Relaxed structures: Li2InAlSe4

In Li2InAlSe4, a fraction x of the Se atoms was replaced by S. Every composition used one cell of 8 atoms with 4 of these sites, and the atoms and the lattice relaxed.

Li2InAlSe4 (I-4), relaxed in r2SCAN+D3(BJ) (our DFT code):
{"group": "I-4", "cell": {"a": 5.879, "c": 11.191}, "sites": [["Al", "2c", 0, 0.5, 0.25], ["In", "2b", 0, 0, 0.5], ["Li", "2a", 0, 0, 0], ["Li", "2d", 0, 0.5, 0.75], ["Se", "8g", 0.2334, 0.2555, 0.1318]]}

Li2InAlSe4 (I-4), relaxed in vdW-DF2 (SIESTA):
{"group": "I-4", "cell": {"a": 6.053, "c": 11.704}, "sites": [["Al", "2c", 0, 0.5, 0.25], ["In", "2b", 0, 0, 0.5], ["Li", "2a", 0, 0, 0], ["Li", "2d", 0, 0.5, 0.75], ["Se", "8g", 0.2312, 0.2506, 0.1326]]}

Li2InAlSe3S (P1), relaxed in r2SCAN (our DFT code):
8
Lattice="-2.9361 2.9416 5.5598 2.954 -2.8915 5.5429 2.933 2.8884 -5.5335" pbc="T T T"
Se 4.342 1.351 -1.453
Li 0.054 5.767 -0.052
In 2.909 2.94 0.012
Se 1.348 1.484 1.471
Li 2.999 0.086 2.844
Al -0.047 2.893 2.815
S -1.373 1.573 4.091
Se 1.561 1.465 7.026

Li2InAlSe3S (P1), relaxed in PBEsol (our DFT code):
8
Lattice="-2.9241 2.9237 5.5297 2.9412 -2.8701 5.5105 2.9203 2.8664 -5.5015" pbc="T T T"
Se 4.339 1.346 -1.447
Li 0.054 5.722 -0.06
In 2.896 2.917 0.017
Se 1.341 1.451 1.463
Li 2.987 0.093 2.836
Al -0.048 2.876 2.797
S -1.379 1.558 4.07
Se 1.548 1.48 6.987

Li2InAlSe3S (P1), relaxed in vdW-DF2 (SIESTA):
8
Lattice="-2.9886 2.9965 5.7841 3.0089 -2.952 5.7711 2.9847 2.9481 -5.7602" pbc="T T T"
Se 4.466 1.365 -1.521
Li 0.055 5.881 -0.055
In 2.961 2.998 0.013
Se 1.361 1.467 1.541
Al -0.053 2.944 2.932
Li 3.054 0.088 2.951
S -1.446 1.617 4.245
Se 1.608 1.533 7.32

Li2InAlSe2S2 (C2), relaxed in LDA (GPAW):
{"group": "C2", "cell": {"a": 8.028, "b": 10.813, "c": 5.608, "beta": 134.21}, "sites": [["Al", "2b", 0, 0.2538, 0.5], ["In", "2a", 0, 0.4998, 0], ["Li", "2a", 0, 0.9843, 0], ["Li", "2b", 0, 0.7631, 0.5], ["S", "4c", 0.2341, 0.368, 0.4994], ["Se", "4c", 0.2326, 0.1315, 0.9906]]}

Li2InAlSe2S2 (C2), relaxed in r2SCAN+D3(BJ) (our DFT code):
{"group": "C2", "cell": {"a": 8.108, "b": 10.909, "c": 5.678, "beta": 134.38}, "sites": [["Al", "2b", 0, 0.2544, 0.5], ["In", "2a", 0, 0.499, 0], ["Li", "2a", 0, 0.9855, 0], ["Li", "2b", 0, 0.762, 0.5], ["S", "4c", 0.2331, 0.3677, 0.5001], ["Se", "4c", 0.2317, 0.1318, 0.9857]]}

Li2InAlSe2S2 (C2), relaxed in vdW-DF2 (SIESTA):
{"group": "C2", "cell": {"a": 8.314, "b": 11.408, "c": 5.838, "beta": 134.45}, "sites": [["Al", "2b", 0, 0.2554, 0.5], ["In", "2a", 0, 0.4991, 0], ["Li", "2a", 0, 0.9865, 0], ["Li", "2b", 0, 0.76, 0.5], ["S", "4c", 0.2387, 0.3669, 0.5079], ["Se", "4c", 0.2295, 0.1327, 0.9876]]}

Li2InAlSeS3 (P1), relaxed in vdW-DF2 (SIESTA):
8
Lattice="-2.9382 2.9049 5.6449 2.8968 -2.8817 5.6102 2.9338 2.8772 -5.6325" pbc="T T T"
S 4.332 1.345 -1.514
Se 1.332 1.422 1.495
Al -0.05 2.95 2.85
Li 2.976 -0.044 2.857
S -1.432 1.591 4.139
Li 2.833 2.845 5.547
In 0.007 0.043 5.622
S 1.551 1.46 7.122

Li2InAlS4 (I-4), relaxed in r2SCAN (our DFT code):
{"group": "I-4", "cell": {"a": 5.637, "c": 10.708}, "sites": [["Al", "2c", 0, 0.5, 0.25], ["In", "2b", 0, 0, 0.5], ["Li", "2a", 0, 0, 0], ["Li", "2d", 0, 0.5, 0.75], ["S", "8g", 0.2318, 0.2609, 0.1323]]}

Li2InAlS4 (I-4), relaxed in LDA (GPAW):
{"group": "I-4", "cell": {"a": 5.542, "c": 10.564}, "sites": [["Al", "2c", 0, 0.5, 0.25], ["In", "2b", 0, 0, 0.5], ["Li", "2a", 0, 0, 0], ["Li", "2d", 0, 0.5, 0.75], ["S", "8g", 0.233, 0.2561, 0.1321]]}

Li2InAlS4 (I-4), relaxed in r2SCAN+D3(BJ) (our DFT code):
{"group": "I-4", "cell": {"a": 5.591, "c": 10.662}, "sites": [["Al", "2c", 0, 0.5, 0.25], ["In", "2b", 0, 0, 0.5], ["Li", "2a", 0, 0, 0], ["Li", "2d", 0, 0.5, 0.75], ["S", "8g", 0.2317, 0.2582, 0.1323]]}

Li2InAlS4 (I-4), relaxed in vdW-DF2 (SIESTA):
{"group": "I-4", "cell": {"a": 5.724, "c": 11.115}, "sites": [["Al", "2c", 0, 0.5, 0.25], ["In", "2b", 0, 0, 0.5], ["Li", "2a", 0, 0, 0], ["Li", "2d", 0, 0.5, 0.75], ["S", "8g", 0.2294, 0.2534, 0.1332]]}
